Relaxed structures: Im-3m Ta(111) on P-3m1 La2O2Se(0001)

3 cells of Ta(111) on 4 of La2O2Se(0001), with [11-2] along [11-20]; the film is strained by +1.0% and +1.0% in the plane and −0.9% along its normal. The learned potential PET-MAD placed the film on the substrate, for up to three pairs of terminations. DFT then relaxed up to 6 Å on each side of the interface, with the rest of the substrate held and the rest of the film rigid, and the same atoms of each slab alone.

The interface (La24O24Se12Ta39), relaxed in r2SCAN+rVV10:
99
Lattice="8.148 0 0 -4.074 7.0564 0 0 0 46.08" pbc="T T F"
O -0.002 2.351 6.889
O 4.072 2.351 6.889
O -2.039 5.879 6.889
O 2.035 5.879 6.889
La 2.034 1.176 7.433
La 6.108 1.176 7.433
La -0.003 4.704 7.433
La 4.071 4.704 7.433
Se -0.001 0.003 9.513
Se 4.073 0.003 9.513
Se -2.038 3.531 9.513
Se 2.036 3.531 9.513
La 0 2.352 11.587
La 4.074 2.352 11.587
La -2.037 5.88 11.587
La 2.037 5.88 11.587
O 2.037 1.176 12.217
O 6.111 1.176 12.217
O 0 4.704 12.217
O 4.074 4.704 12.217
O 0 2.352 13.987
O 4.074 2.352 13.987
O -2.037 5.88 13.987
O 2.037 5.88 13.987
La 2.037 1.176 14.617
La 6.111 1.176 14.617
La 0 4.704 14.617
La 4.074 4.704 14.617
Se 0 0 16.678
Se 4.074 0 16.678
Se -2.037 3.528 16.678
Se 2.037 3.528 16.678
La 0 2.352 18.739
La 4.074 2.352 18.739
La -2.037 5.88 18.739
La 2.037 5.88 18.739
O 2.037 1.176 19.37
O 6.111 1.176 19.37
O 0 4.704 19.37
O 4.074 4.704 19.37
O 0 2.352 21.14
O 4.074 2.352 21.14
O -2.037 5.88 21.14
O 2.037 5.88 21.14
La 2.036 1.176 21.763
La 6.101 1.18 21.771
La 0 4.695 21.771
La 4.08 4.71 21.771
Se 0.003 0.059 23.811
Se 2.089 3.491 23.811
Se -0.057 7.03 23.816
Se 6.108 3.525 23.887
La 2.035 5.874 25.789
La 0.141 2.598 25.942
La -2.325 5.87 25.938
La 4.231 2.099 25.956
O 6.449 1.086 26.42
O 3.833 4.453 26.427
O -0.097 5.024 26.415
O 2.034 1.179 26.654
Ta 7.001 1.107 28.361
Ta 3.568 3.964 28.37
Ta -0.406 5.494 28.352
Ta 2.02 1.159 28.709
Ta -2.035 3.523 29.266
Ta 2.018 5.886 29.4
Ta 4.646 1.211 29.968
Ta 0.709 3.425 29.967
Ta -3.323 5.951 29.985
Ta -0.67 1.195 31.07
Ta 3.414 3.562 31.052
Ta -0.667 5.903 31.065
Ta 2.055 1.197 31.916
Ta -2.031 3.556 31.998
Ta 2.057 5.892 32.052
Ta 4.744 1.207 32.892
Ta 0.698 3.517 32.892
Ta -3.348 5.951 32.892
Ta -0.664 1.199 33.83
Ta 3.409 3.552 33.83
Ta -0.665 5.904 33.83
Ta 2.051 1.2 34.782
Ta -2.023 3.552 34.782
Ta 2.051 5.904 34.782
Ta 4.767 1.2 35.729
Ta 0.693 3.552 35.729
Ta -3.381 5.904 35.729
Ta -0.664 1.202 36.623
Ta 3.41 3.554 36.623
Ta -0.664 5.906 36.623
Ta 2.053 1.201 37.732
Ta -2.021 3.553 37.732
Ta 2.053 5.905 37.732
Ta 4.767 1.201 38.457
Ta 0.693 3.553 38.457
Ta -3.381 5.905 38.457
Ta -0.667 1.205 39.194
Ta 3.407 3.557 39.194
Ta -0.668 5.909 39.194

The strained slab of Im-3m Ta(111) alone (Ta39), relaxed in r2SCAN+rVV10:
39
Lattice="8.148 0 0 -4.074 7.0564 0 0 0 24" pbc="T T F"
Ta 7.468 1.176 6.701
Ta 3.394 3.528 6.701
Ta -0.68 5.88 6.701
Ta 2.028 1.164 7.416
Ta 6.102 3.516 7.416
Ta 2.028 5.868 7.416
Ta 4.737 1.151 8.163
Ta 0.662 3.503 8.163
Ta 4.737 5.856 8.163
Ta 7.459 1.164 9.251
Ta 3.385 3.516 9.251
Ta -0.689 5.868 9.251
Ta 2.03 1.168 10.166
Ta 6.104 3.52 10.166
Ta 2.03 5.872 10.166
Ta 4.75 1.178 11.066
Ta 0.676 3.53 11.066
Ta 4.751 5.882 11.066
Ta -0.677 1.184 11.993
Ta 3.397 3.536 11.993
Ta -0.678 5.889 11.993
Ta 2.038 1.185 12.945
Ta -2.036 3.537 12.945
Ta 2.038 5.889 12.945
Ta 4.754 1.185 13.893
Ta 0.68 3.537 13.893
Ta -3.394 5.889 13.893
Ta -0.677 1.187 14.787
Ta 3.397 3.539 14.787
Ta -0.677 5.891 14.787
Ta 2.04 1.186 15.895
Ta -2.034 3.538 15.895
Ta 2.04 5.89 15.895
Ta 4.754 1.186 16.62
Ta 0.68 3.538 16.62
Ta -3.394 5.89 16.62
Ta -0.68 1.19 17.358
Ta 3.394 3.542 17.358
Ta -0.681 5.894 17.358
